Relaxed structures from a DFT study of the I2 stacking fault on (0001) in a random wurtzite Ga0.917Sc0.083N alloy

They can include metastable forms and reference structures, such as a clean host or a free molecule. Learned potentials proposed many of the starting structures, and made any amorphous part.

The alloy (Ga66N72Sc6), relaxed in r2SCAN:
144
Lattice="9.6376 -5.5643 0 0 11.1285 0 -1.6063 -0.9274 15.6226" pbc="T T T"
Ga 4.823 -2.781 0.324
Ga 8.041 -2.78 0.327
Ga 0.001 0.022 0.32
Ga 3.189 -0.02 0.334
Ga 6.43 -0.035 0.291
Ga 1.608 2.782 0.332
Ga 4.788 2.808 0.301
Ga 0.019 5.533 0.339
Ga 3.217 5.569 0.327
Ga 6.417 5.606 0.324
Ga 1.626 8.336 0.334
Sc 8.016 2.789 0.35
N 6.533 -0.058 2.241
N 4.832 -2.784 2.281
N 8.053 -2.795 2.288
N 3.129 -0.051 2.302
N -0.026 -0.013 2.288
N 1.609 2.791 2.289
N 4.821 2.907 2.251
N 0.021 5.544 2.297
N 3.21 5.587 2.288
N 6.427 5.591 2.283
N 1.587 8.33 2.296
N 8.027 2.783 2.423
Ga 8.025 -4.634 2.927
Ga 3.201 -1.906 2.915
Ga 6.452 -1.876 2.923
Ga 1.557 0.938 2.916
Sc 4.856 0.948 2.893
Ga 0.005 3.703 2.945
Ga 3.203 3.743 2.93
Ga 1.604 6.483 2.931
Ga 4.82 6.496 2.931
Ga 8.069 0.9 2.956
Ga 6.42 3.76 2.959
Ga 0.009 9.277 2.982
N 7.995 -4.624 4.881
N 3.223 -1.975 4.852
N 6.42 -1.852 4.887
N 8.049 0.91 4.907
N 1.509 0.996 4.859
N 4.91 0.976 4.943
N -0.016 3.723 4.907
N 3.208 3.706 4.896
N 6.421 3.737 4.908
N 1.6 6.456 4.886
N 4.824 6.47 4.889
N 0.012 9.279 4.958
Ga 4.834 -2.817 5.526
Ga 8.02 -2.778 5.527
Ga -0.042 0.048 5.52
Sc 3.196 -0.014 5.511
Ga 1.585 2.811 5.545
Ga 8.003 2.764 5.517
Ga 0.002 5.564 5.549
Ga 3.217 5.56 5.528
Ga 6.421 5.572 5.547
Ga 1.631 8.29 5.525
Ga 6.46 -0.006 5.567
Ga 4.832 2.812 5.555
N 4.842 -2.792 7.486
N 8.012 -2.763 7.48
N 6.419 -0.019 7.525
N -0.015 0.12 7.457
N 7.93 2.721 7.469
N 1.612 2.808 7.526
N 4.805 2.782 7.504
N 0 5.582 7.507
N 3.236 5.558 7.482
N 6.43 5.568 7.504
N 1.711 8.283 7.466
N 3.211 -0.016 7.577
Ga 8.02 -4.598 8.139
Ga 6.419 -1.863 8.143
Ga 1.603 0.938 8.14
Ga 4.817 0.931 8.148
Ga -0.032 3.726 8.115
Ga 3.237 3.729 8.133
Ga 6.398 3.709 8.137
Ga 1.639 6.466 8.133
Ga 4.826 6.493 8.135
Sc 0.004 9.274 8.079
Ga 3.249 -1.884 8.157
Ga 8.01 0.911 8.163
N -0.103 3.755 10.05
N 8.036 -4.628 10.1
N 3.219 -1.889 10.112
N 6.398 -1.862 10.096
N 1.593 0.825 10.078
N 4.805 0.938 10.106
N 8.015 0.941 10.147
N 6.438 3.727 10.093
N 3.311 3.77 10.075
N 1.625 6.487 10.09
N 4.835 6.511 10.09
N 0.005 9.259 10.156
Ga 8 -2.77 10.739
Ga 3.207 -0.036 10.724
Ga 6.387 -0.017 10.727
Sc 1.606 2.788 10.709
Ga 4.851 2.794 10.742
Ga 8.025 2.815 10.747
Ga 0.014 5.567 10.711
Ga 3.248 5.589 10.741
Ga 6.428 5.58 10.73
Ga 4.816 -2.789 10.754
Ga -0.013 -0.02 10.76
Ga 1.61 8.333 10.759
N 4.801 -2.793 12.71
N 8.037 -2.773 12.701
N 6.319 -0.06 12.669
N -0.001 0.02 12.719
N 3.173 -0.022 12.684
N 4.827 2.781 12.704
N 8.019 2.892 12.688
N 0.125 5.491 12.652
N 3.247 5.565 12.7
N 6.423 5.606 12.685
N 1.601 8.334 12.718
N 1.631 2.756 12.783
Ga 8.031 -4.625 13.343
Ga 3.202 -1.861 13.345
Ga 6.407 -1.88 13.333
Ga 4.763 0.908 13.315
Sc 8.05 0.906 13.263
Ga 3.228 3.717 13.349
Ga 6.413 3.767 13.328
Ga 1.648 6.477 13.342
Ga 4.826 6.501 13.348
Ga 0.002 9.297 13.339
Ga 1.604 0.91 13.371
Ga 0.027 3.683 13.359
N 8.04 -4.622 15.307
N 3.195 -1.865 15.312
N 6.441 -1.866 15.288
N 1.59 0.908 15.334
N 4.725 0.878 15.27
N 0.015 3.698 15.318
N 3.221 3.734 15.301
N 6.417 3.813 15.276
N -1.539 6.44 15.333
N 1.623 6.49 15.308
N 4.821 6.519 15.307
N -0.013 9.265 15.304

The alloy (Ga66N72Sc6), relaxed in r2SCAN:
144
Lattice="9.6376 -5.5643 0 0 11.1285 0 0 1.8548 15.6232" pbc="T T T"
Ga 8.024 -2.745 0.317
Ga 3.233 -0.019 0.329
Ga 6.429 0.003 0.32
Ga 8.033 2.75 0.307
Ga 1.606 2.8 0.328
Ga 4.793 2.769 0.331
Ga 0.005 5.562 0.347
Ga 3.216 5.566 0.329
Ga 6.4 5.594 0.307
Ga 1.641 8.319 0.33
Ga 4.827 8.352 0.324
Sc 0.004 11.128 0.33
N 8.033 -2.758 2.278
N 3.188 -0.022 2.292
N 6.436 -0.002 2.279
N 4.731 2.733 2.299
N 8.128 2.727 2.256
N 1.577 2.767 2.293
N 0.017 5.546 2.304
N 3.214 5.575 2.287
N 6.426 5.691 2.254
N 1.634 8.335 2.292
N 4.817 8.369 2.285
N -0.001 11.127 2.407
Ga 6.427 -1.851 2.928
Ga 9.628 -1.856 2.933
Ga 4.803 0.876 2.909
Ga 8.053 0.907 2.929
Ga 3.159 3.722 2.916
Sc 6.454 3.733 2.898
Ga 1.609 6.49 2.941
Ga 4.808 6.526 2.93
Ga 3.214 9.265 2.935
Ga 1.614 0.928 2.982
Ga 8.03 6.54 2.952
Ga 0.038 9.246 2.952
N 4.828 0.807 4.848
N 6.431 -1.877 4.887
N 9.6 -1.843 4.885
N 8.025 0.93 4.891
N 3.113 3.78 4.859
N 6.513 3.758 4.947
N 1.589 6.508 4.904
N 4.814 6.489 4.896
N 8.03 6.519 4.904
N 3.208 9.238 4.889
N 0.018 9.258 4.904
N 1.618 0.933 4.958
Ga 8.027 -2.775 5.548
Ga 3.238 -0.056 5.526
Ga 6.438 -0.035 5.525
Ga 9.626 0.004 5.527
Ga 1.564 2.83 5.522
Sc 4.799 2.767 5.511
Ga 9.609 5.547 5.517
Ga 3.19 5.595 5.544
Ga 1.608 8.348 5.548
Ga 4.825 8.343 5.528
Ga 8.065 2.777 5.564
Ga 6.439 5.595 5.553
N 8.036 -2.78 7.505
N 3.319 -0.064 7.468
N 6.447 -0.011 7.486
N 9.619 0.019 7.481
N 8.025 2.765 7.523
N 1.592 2.902 7.46
N 9.535 5.504 7.468
N 3.217 5.59 7.525
N 6.412 5.565 7.502
N 4.843 8.34 7.482
N 1.605 8.365 7.505
N 4.816 2.767 7.576
Ga 6.432 -1.854 8.138
Ga 9.625 -1.816 8.141
Sc 1.61 0.927 8.079
Ga 8.025 0.921 8.139
Ga 3.21 3.72 8.143
Ga 6.423 3.713 8.145
Ga 1.575 6.51 8.115
Ga 4.842 6.511 8.13
Ga 8.004 6.49 8.137
Ga 3.246 9.247 8.133
Ga 4.857 0.9 8.157
Ga 9.615 3.693 8.162
N 6.442 -1.839 10.095
N 4.83 0.897 10.111
N 8.003 0.924 10.091
N 3.203 3.607 10.083
N 0.002 3.719 10.104
N 6.411 3.719 10.101
N 9.62 3.724 10.144
N 1.504 6.541 10.05
N 4.914 6.55 10.07
N 8.042 6.506 10.094
N 3.231 9.265 10.09
N 1.614 0.911 10.155
Ga 8.034 -2.773 10.737
Ga 3.224 -0.016 10.749
Ga 9.603 0.019 10.733
Ga 4.818 2.748 10.732
Ga 7.992 2.768 10.727
Sc 3.21 5.572 10.712
Ga 6.451 5.572 10.735
Ga 9.632 5.597 10.746
Ga 1.616 8.353 10.717
Ga 4.854 8.365 10.743
Ga 6.426 -0.006 10.752
Ga 1.594 2.762 10.758
N 8.029 -2.761 12.698
N 3.229 -0.018 12.701
N 6.416 -0.013 12.706
N 9.636 0.025 12.69
N 7.921 2.728 12.669
N 1.604 2.801 12.716
N 4.79 2.767 12.701
N 6.417 5.555 12.692
N 9.63 5.679 12.687
N 1.719 8.286 12.662
N 4.853 8.333 12.704
N 3.226 5.543 12.786
Ga 6.432 -1.849 13.339
Ga 9.634 -1.825 13.323
Ga 1.636 0.94 13.321
Ga 4.821 0.92 13.345
Ga 8.009 0.913 13.342
Ga 6.381 3.7 13.335
Ga 8 6.515 13.328
Sc 0.004 9.266 13.276
Ga 3.258 9.257 13.339
Ga 3.207 3.695 13.367
Ga 1.624 6.474 13.363
Ga 4.827 6.486 13.365
N 6.431 -1.834 15.292
N 9.631 -1.757 15.272
N 1.691 0.87 15.274
N 4.837 0.927 15.308
N 8.032 0.952 15.303
N 3.198 3.691 15.324
N 6.404 3.704 15.307
N 7.943 6.448 15.281
N 1.61 6.505 15.324
N 4.811 6.486 15.328
N 3.241 9.258 15.303
N 0.021 9.263 15.351

The alloy (Ga66N72Sc6), relaxed in r2SCAN:
144
Lattice="9.6376 -5.5643 0 0 11.1285 0 1.6063 -0.9274 15.6215" pbc="T T T"
Ga 9.631 -5.526 0.312
Ga 8.038 -2.782 0.327
Ga 3.214 0.015 0.332
Ga 6.4 -0.012 0.324
Ga 9.644 -0.042 0.316
Ga 1.616 2.781 0.329
Ga 4.821 2.786 0.332
Ga 7.997 2.815 0.308
Ga 3.241 5.535 0.32
Ga 6.433 5.574 0.335
Ga 4.839 8.333 0.322
Sc 1.618 8.349 0.353
N 9.639 -5.539 2.275
N 8.042 -2.786 2.283
N 9.742 -0.068 2.261
N 3.186 -0.016 2.296
N 6.34 -0.047 2.294
N 1.625 2.767 2.29
N 4.82 2.794 2.289
N 8.022 2.913 2.256
N 3.233 5.552 2.284
N 6.421 5.59 2.293
N 4.792 8.329 2.287
N 1.607 8.346 2.426
Ga 8.033 -4.634 2.931
Ga 6.409 -1.905 2.907
Ga 9.661 -1.883 2.932
Ga 1.598 0.928 2.927
Ga 4.768 0.941 2.916
Sc 8.066 0.951 2.891
Ga 3.214 3.708 2.94
Ga 6.41 3.747 2.936
Ga 4.814 6.485 2.931
Ga 3.222 -1.852 2.989
Ga 9.632 3.759 2.953
Ga 1.643 6.462 2.957
N 6.434 -1.976 4.846
N 9.632 -1.855 4.893
N 1.569 0.94 4.881
N 4.721 0.998 4.859
N 8.121 0.975 4.941
N 3.195 3.725 4.903
N 6.419 3.707 4.9
N 9.634 3.737 4.904
N 1.624 6.474 4.908
N 4.812 6.456 4.887
N 8.037 6.469 4.889
N 3.225 -1.85 4.963
Ga 9.634 -5.558 5.547
Ga 8.044 -2.818 5.526
Ga 3.171 0.049 5.521
Sc 6.407 -0.016 5.509
Ga 1.596 2.785 5.528
Ga 4.795 2.812 5.546
Ga 6.429 5.561 5.529
Ga 1.577 8.328 5.517
Ga 4.845 8.29 5.528
Ga 9.671 -0.007 5.566
Ga 8.045 2.812 5.552
Ga 3.214 5.564 5.551
N 9.643 -5.562 7.503
N 8.052 -2.793 7.486
N 9.63 -0.019 7.524
N 3.198 0.121 7.459
N 1.588 2.801 7.481
N 4.822 2.809 7.527
N 8.019 2.781 7.5
N 3.211 5.583 7.508
N 6.447 5.558 7.483
N 1.504 8.285 7.468
N 4.925 8.282 7.469
N 6.424 -0.017 7.574
Ga 8.039 -4.636 8.135
Sc 3.216 -1.854 8.077
Ga 9.63 -1.864 8.14
Ga 4.818 0.937 8.139
Ga 8.028 0.931 8.146
Ga 1.593 0.967 8.139
Ga 3.179 3.727 8.119
Ga 6.45 3.728 8.129
Ga 9.61 3.708 8.137
Ga 4.851 6.465 8.137
Ga 6.462 -1.883 8.16
Ga 1.582 6.475 8.163
N 8.051 -4.62 10.091
N 6.433 -1.887 10.117
N 9.607 -1.864 10.092
N 4.813 0.826 10.076
N 1.607 0.939 10.1
N 8.017 0.938 10.102
N 9.651 3.726 10.093
N 3.107 3.758 10.055
N 6.527 3.765 10.069
N 1.586 6.506 10.146
N 4.837 6.484 10.095
N 3.219 9.262 10.153
Ga 9.642 -5.552 10.736
Ga 3.202 -0.013 10.749
Ga 6.425 -0.033 10.733
Ga 9.594 -0.021 10.722
Ga 1.569 2.797 10.741
Sc 4.82 2.79 10.704
Ga 8.065 2.791 10.743
Ga 3.219 5.571 10.718
Ga 6.466 5.582 10.735
Ga 1.602 8.38 10.745
Ga 8.029 -2.792 10.756
Ga 4.823 8.334 10.757
N 9.639 -5.534 12.695
N 8.011 -2.804 12.712
N 9.514 -0.072 12.659
N 3.217 0.042 12.7
N 6.396 -0.015 12.701
N 1.601 2.798 12.704
N 8.045 2.775 12.706
N 3.317 5.505 12.664
N 6.47 5.549 12.689
N 4.814 8.334 12.715
N 1.602 8.459 12.687
N 4.847 2.766 12.775
Ga 6.415 -1.865 13.343
Ga 9.605 -1.881 13.346
Ga 3.22 -1.804 13.321
Ga 1.608 0.945 13.338
Ga 7.99 0.913 13.337
Ga 3.238 3.686 13.347
Ga 9.63 3.752 13.334
Sc 1.583 6.474 13.265
Ga 4.873 6.464 13.322
Ga 8.04 -4.64 13.351
Ga 4.822 0.922 13.368
Ga 6.448 3.707 13.358
N 8.051 -4.636 15.312
N 6.411 -1.866 15.304
N 9.621 -1.865 15.313
N 3.209 -1.759 15.273
N 4.83 0.931 15.328
N 8.013 0.92 15.308
N 11.163 0.882 15.338
N 1.608 0.955 15.299
N 3.227 3.701 15.3
N 6.457 3.7 15.316
N 9.638 3.737 15.289
N 4.904 6.431 15.272

The alloy (Ga66N72Sc6), relaxed in r2SCAN:
144
Lattice="9.6376 -5.5643 0 0 11.1285 0 0 -1.8548 15.6217" pbc="T T T"
Ga 8.005 -4.613 0.321
Ga 6.423 -1.88 0.304
Ga 9.631 -1.855 0.325
Ga 3.246 -1.847 0.32
Ga 4.801 0.938 0.305
Ga 8.046 0.913 0.296
Ga 1.614 0.962 0.314
Ga 3.209 3.708 0.322
Ga 6.395 3.71 0.321
Ga 1.631 6.47 0.337
Ga 4.821 6.48 0.315
Sc 0.01 9.288 0.292
N 8.133 0.986 2.244
N 8.027 -4.65 2.282
N 6.424 -1.957 2.251
N 3.218 -1.854 2.293
N 9.63 -1.849 2.288
N 1.568 0.95 2.271
N 4.731 0.974 2.253
N 3.197 3.713 2.287
N 6.424 3.695 2.287
N 4.818 6.45 2.267
N 1.641 6.501 2.303
N 0.028 9.294 2.377
Ga 9.628 -5.546 2.944
Ga 4.816 -2.838 2.897
Ga 8.036 -2.805 2.925
Ga 3.162 0.025 2.899
Sc 6.446 0.009 2.895
Ga 1.596 2.792 2.931
Ga 4.795 2.796 2.927
Ga 8.054 2.805 2.94
Ga 3.221 5.55 2.927
Ga 6.427 5.55 2.921
Ga 0.036 5.575 2.918
Ga 1.623 8.347 2.972
N 4.832 -2.889 4.842
N 9.603 -5.537 4.894
N 8.027 -2.774 4.889
N 3.124 0.066 4.85
N 1.59 2.802 4.898
N 4.816 2.777 4.895
N 8.033 2.796 4.897
N 3.214 5.53 4.884
N 6.433 5.542 4.882
N 0.016 5.564 4.882
N 6.502 0.04 4.954
N 1.618 8.345 4.953
Ga 6.439 -3.743 5.522
Ga 9.626 -3.695 5.532
Ga 1.567 -0.88 5.514
Sc 4.797 -0.944 5.547
Ga 9.613 1.839 5.531
Ga 3.189 1.883 5.54
Ga 1.605 4.646 5.537
Ga 4.827 4.63 5.526
Ga 8.031 4.638 5.539
Ga 3.242 7.365 5.522
Ga 8.068 -0.925 5.56
Ga 6.44 1.88 5.553
N 6.448 -3.72 7.484
N 9.62 -3.688 7.482
N 8.03 -0.943 7.523
N 1.595 -0.81 7.455
N 9.539 1.794 7.477
N 3.216 1.881 7.524
N 6.415 1.854 7.504
N 4.843 4.63 7.48
N 8.037 4.635 7.499
N 1.603 4.659 7.5
N 3.32 7.357 7.465
N 4.818 -0.944 7.599
Ga 9.626 -5.526 8.132
Ga 8.025 -2.789 8.139
Ga 3.208 0.013 8.146
Ga 1.574 2.802 8.111
Ga 4.844 2.801 8.128
Ga 8.006 2.78 8.142
Ga 3.246 5.538 8.128
Ga 6.434 5.563 8.132
Sc 1.614 8.347 8.086
Ga 4.858 -2.815 8.164
Ga 6.428 0.006 8.15
Ga 9.617 -0.015 8.171
N 1.5 2.83 10.047
N 4.828 -2.815 10.116
N 8.002 -2.791 10.091
N 3.202 -0.102 10.082
N 0.001 0.011 10.095
N 6.413 0.01 10.105
N 4.918 2.84 10.068
N 8.047 2.796 10.1
N 3.231 5.558 10.085
N 6.441 5.579 10.088
N 9.62 0.016 10.16
N 1.61 8.33 10.165
Ga 9.603 -3.696 10.738
Ga 4.818 -0.961 10.73
Ga 7.988 -0.95 10.726
Sc 3.21 1.865 10.704
Ga 6.453 1.864 10.739
Ga 1.622 4.639 10.712
Ga 4.853 4.656 10.738
Ga 8.034 4.65 10.73
Ga 6.425 -3.721 10.753
Ga 1.591 -0.942 10.753
Ga 9.632 1.89 10.768
Ga 3.221 7.403 10.756
N 6.408 -3.733 12.705
N 9.634 -3.699 12.703
N 7.909 -1.003 12.664
N 1.605 -0.891 12.703
N 4.789 -0.941 12.698
N 6.422 1.848 12.697
N 9.632 1.974 12.727
N 1.732 4.563 12.653
N 4.847 4.625 12.697
N 8.026 4.668 12.685
N 3.222 7.404 12.709
N 3.228 1.839 12.771
Sc 0.004 5.527 13.238
Ga 9.631 -5.555 13.34
Ga 4.82 -2.788 13.345
Ga 8.001 -2.814 13.343
Ga 6.385 -0.012 13.333
Ga 7.993 2.832 13.335
Ga 3.252 5.548 13.343
Ga 6.425 5.559 13.339
Ga 1.644 8.393 13.327
Ga 3.21 -0.003 13.356
Ga 1.625 2.757 13.363
Ga 4.825 2.779 13.357
N 9.625 -5.561 15.3
N 4.842 -2.776 15.306
N 8.022 -2.801 15.304
N 1.713 -2.715 15.272
N 3.213 0.016 15.303
N 6.424 -0.002 15.3
N 1.605 2.769 15.321
N 4.802 2.78 15.311
N 7.931 2.84 15.277
N 0.027 5.47 15.29
N 3.222 5.565 15.306
N 6.409 5.563 15.288

The alloy (Ga66N72Sc6), relaxed in r2SCAN:
144
Lattice="9.6376 -5.5643 0 0 11.1285 0 1.6063 0.9274 15.619" pbc="T T T"
Sc 0.031 9.309 0.232
Ga 6.425 -1.869 0.318
Ga 9.63 -1.864 0.32
Ga 3.257 -1.84 0.322
Ga 4.825 0.928 0.333
Ga 8.014 0.87 0.304
Ga 1.64 0.96 0.332
Ga 3.204 3.72 0.315
Ga 6.372 3.729 0.301
Ga 1.614 6.464 0.338
Ga 4.811 6.494 0.328
Ga 8.006 6.516 0.328
N 6.42 -1.897 2.27
N 9.632 -1.87 2.28
N 8.022 0.819 2.253
N 1.629 0.95 2.296
N 4.821 0.929 2.299
N 3.179 3.729 2.272
N 6.339 3.756 2.253
N 9.743 3.775 2.296
N 1.608 6.491 2.3
N 4.803 6.495 2.288
N 8.03 6.488 2.291
N 3.242 9.284 2.291
Ga 8.03 -2.791 2.926
Ga 6.417 -0.058 2.902
Ga 3.219 0.004 2.947
Ga 9.641 -0.026 2.921
Ga 1.597 2.795 2.921
Ga 4.771 2.806 2.904
Sc 8.053 2.787 2.909
Ga 3.208 5.567 2.938
Ga 6.405 5.579 2.926
Ga 9.663 5.6 2.936
Ga 4.821 8.333 2.925
Ga 1.647 8.353 2.933
N 6.433 -0.108 4.846
N 8.037 -2.802 4.886
N 3.214 0 4.932
N 9.632 0.005 4.888
N 1.572 2.8 4.876
N 4.732 2.846 4.853
N 3.199 5.58 4.903
N 6.425 5.559 4.895
N 9.645 5.589 4.894
N 1.628 8.341 4.893
N 4.817 8.312 4.882
N 8.107 2.82 4.967
Ga 9.637 -3.704 5.54
Ga 4.839 -0.979 5.516
Ga 8.043 -0.959 5.523
Ga 3.173 1.899 5.508
Ga 1.595 4.644 5.525
Ga 4.799 4.663 5.543
Ga 3.214 7.423 5.543
Ga 6.432 7.413 5.525
Ga 1.581 10.185 5.529
Sc 6.402 1.837 5.552
Ga 9.676 1.854 5.563
Ga 8.052 4.666 5.551
N 9.645 -3.71 7.5
N 4.921 -0.986 7.461
N 8.054 -0.937 7.484
N 9.638 1.839 7.525
N 3.201 1.97 7.451
N 8.025 4.64 7.503
N 1.589 4.655 7.477
N 4.825 4.663 7.526
N 3.21 7.44 7.504
N 6.448 7.414 7.479
N 1.51 10.143 7.477
N 6.425 1.839 7.602
Ga 8.04 -2.782 8.13
Sc 3.218 0.002 8.094
Ga 9.633 -0.008 8.137
Ga 1.596 2.819 8.131
Ga 4.814 2.794 8.144
Ga 8.036 2.789 8.149
Ga 3.181 5.583 8.111
Ga 6.452 5.585 8.128
Ga 9.615 5.564 8.145
Ga 4.851 8.322 8.127
Ga 6.463 -0.032 8.162
Ga 1.587 8.332 8.171
N 3.106 5.611 10.047
N 8.048 -2.768 10.086
N 6.434 -0.033 10.113
N 9.609 -0.011 10.09
N 4.809 2.679 10.079
N 1.608 2.791 10.093
N 8.02 2.793 10.104
N 6.524 5.623 10.069
N 9.656 5.578 10.106
N 4.837 8.34 10.084
N 3.214 -0.017 10.174
N 1.588 8.363 10.161
Ga 9.641 -3.695 10.732
Ga 8.03 -0.94 10.749
Ga 6.424 1.821 10.729
Ga 9.594 1.831 10.725
Ga 1.572 4.647 10.736
Sc 4.816 4.646 10.702
Ga 8.059 4.646 10.74
Ga 3.228 7.422 10.713
Ga 6.46 7.441 10.737
Ga 4.83 -0.945 10.756
Ga 3.2 1.843 10.755
Ga 1.601 10.233 10.779
N 9.632 -3.675 12.688
N 8.012 -0.954 12.7
N 4.835 -0.943 12.706
N 6.397 1.84 12.696
N 9.514 1.776 12.662
N 3.218 1.896 12.704
N 1.604 4.64 12.698
N 8.026 4.631 12.697
N 3.334 7.346 12.654
N 6.452 7.414 12.696
N 1.603 10.314 12.746
N 4.833 4.617 12.77
Ga 8.03 -2.785 13.348
Ga 6.431 -0.005 13.345
Ga 9.606 -0.042 13.332
Ga 3.263 0.052 13.317
Ga 1.605 2.787 13.345
Ga 7.99 2.77 13.335
Ga 6.425 5.569 13.348
Ga 9.594 5.617 13.332
Sc 1.603 8.298 13.252
Ga 4.856 8.332 13.344
Ga 4.825 2.777 13.368
Ga 3.229 5.536 13.356
N 8.012 -2.777 15.303
N 6.457 0.009 15.304
N 9.627 -0.043 15.283
N 3.35 0.082 15.255
N 1.608 2.772 15.309
N 4.842 2.8 15.323
N 8.029 2.785 15.301
N 3.202 5.549 15.31
N 6.392 5.584 15.296
N 9.528 5.63 15.274
N 1.602 8.241 15.315
N 4.814 8.352 15.309

The alloy (Ga66N72Sc6), relaxed in r2SCAN:
144
Lattice="9.6376 -5.5643 0 0 11.1285 0 -1.6063 0.9274 15.6234" pbc="T T T"
Ga 8.019 -4.603 0.326
Ga 3.245 -1.865 0.3
Ga 6.418 -1.859 0.324
Ga 4.822 0.899 0.301
Ga 8.01 0.899 0.331
Ga 1.626 0.954 0.33
Ga -0.015 3.716 0.311
Ga 3.193 3.722 0.3
Ga 6.425 3.732 0.289
Ga 1.613 6.462 0.335
Ga 4.818 6.489 0.328
Sc 0.004 9.297 0.3
N 4.817 0.822 2.248
N 6.538 3.769 2.236
N 8.057 -4.615 2.293
N 6.418 -1.872 2.283
N 1.606 0.936 2.299
N 8.016 0.927 2.296
N -0.037 3.73 2.266
N 3.128 3.759 2.253
N 1.597 6.493 2.295
N 4.821 6.48 2.289
N 3.211 9.23 2.259
N 0.03 9.292 2.385
Ga 8.022 -2.77 2.921
Ga 3.206 -0.056 2.891
Ga 6.423 -0.03 2.928
Ga 1.559 2.813 2.902
Sc 4.845 2.792 2.887
Ga 8.064 2.786 2.942
Ga -0.01 5.571 2.93
Ga 3.196 5.577 2.932
Ga 6.455 5.589 2.916
Ga 1.617 8.331 2.945
Ga 4.818 8.332 2.923
Ga 0.008 0.016 2.977
N 3.222 -0.109 4.838
N 8 -2.764 4.876
N 6.417 0.002 4.891
N 4.898 2.821 4.946
N 8.041 2.774 4.899
N 1.521 2.851 4.852
N -0.015 5.581 4.897
N 3.216 5.558 4.898
N 6.436 5.58 4.879
N 1.614 8.308 4.898
N 4.827 8.322 4.884
N 0.004 0.012 4.956
Ga 6.427 -3.71 5.533
Ga 4.828 -0.963 5.523
Ga 8.02 -0.92 5.526
Sc 3.193 1.838 5.543
Ga -0.037 1.909 5.517
Ga 8.007 4.62 5.531
Ga 1.586 4.667 5.542
Ga 4.842 4.662 5.547
Ga -0.001 7.425 5.541
Ga 3.225 7.409 5.534
Ga 1.631 10.149 5.519
Ga 6.456 1.85 5.565
N 6.432 -3.711 7.495
N 1.711 -0.987 7.464
N 4.839 -0.938 7.484
N 8.013 -0.908 7.478
N 6.42 1.838 7.525
N -0.011 1.977 7.457
N 4.812 4.638 7.499
N 7.932 4.578 7.476
N 1.611 4.665 7.525
N -0.004 7.44 7.502
N 3.237 7.412 7.484
N 3.211 1.84 7.597
Ga 4.829 -2.783 8.13
Ga 8.019 -2.743 8.133
Sc 0.005 0.004 8.085
Ga 6.418 -0.008 8.137
Ga 1.603 2.797 8.147
Ga -0.033 5.583 8.113
Ga 3.239 5.583 8.129
Ga 6.401 5.564 8.143
Ga 1.639 8.321 8.127
Ga 3.25 -0.031 8.163
Ga 4.821 2.789 8.151
Ga 8.009 2.766 8.167
N -0.107 5.611 10.049
N 4.836 -2.768 10.086
N 8.033 -2.772 10.094
N 3.221 -0.033 10.116
N 6.396 -0.009 10.089
N 1.597 2.682 10.083
N 4.807 2.793 10.105
N 3.312 5.622 10.07
N 6.441 5.579 10.102
N 1.625 8.338 10.086
N 8.013 2.798 10.152
N 0.003 11.114 10.164
Ga 6.429 -3.693 10.731
Ga 4.819 -0.94 10.75
Ga 7.994 -0.915 10.737
Ga 3.212 1.822 10.731
Ga 6.384 1.833 10.725
Sc 1.604 4.647 10.708
Ga 4.848 4.647 10.741
Ga 0.011 7.424 10.71
Ga 3.249 7.44 10.738
Ga -0.013 1.841 10.755
Ga 8.028 4.668 10.766
Ga 1.613 10.184 10.754
N 6.421 -3.669 12.685
N 4.804 -0.953 12.7
N 8.024 -0.919 12.7
N 3.186 1.84 12.698
N 6.306 1.782 12.663
N 0.003 1.891 12.707
N 4.818 4.632 12.699
N 8.029 4.748 12.725
N 0.116 7.35 12.651
N 3.244 7.411 12.7
N 1.613 10.182 12.706
N 1.624 4.619 12.778
Ga 8.03 -2.772 13.344
Ga 0.037 0.045 13.327
Ga 3.214 -0.013 13.332
Ga 6.391 -0.03 13.343
Sc 8.029 2.744 13.265
Ga 4.781 2.77 13.333
Ga 0.013 5.54 13.349
Ga 6.395 5.622 13.32
Ga 1.643 8.325 13.338
Ga 4.821 -2.782 13.353
Ga 1.61 2.775 13.368
Ga 3.221 5.566 13.359
N 4.806 -2.771 15.313
N 8.035 -2.777 15.306
N 3.232 -0.014 15.283
N 6.405 -0.017 15.301
N 0.106 0.063 15.273
N 8.025 2.687 15.328
N 1.623 2.791 15.325
N 4.814 2.786 15.3
N -0.016 5.554 15.298
N 3.2 5.57 15.316
N 6.343 5.645 15.253
N 1.605 8.331 15.3
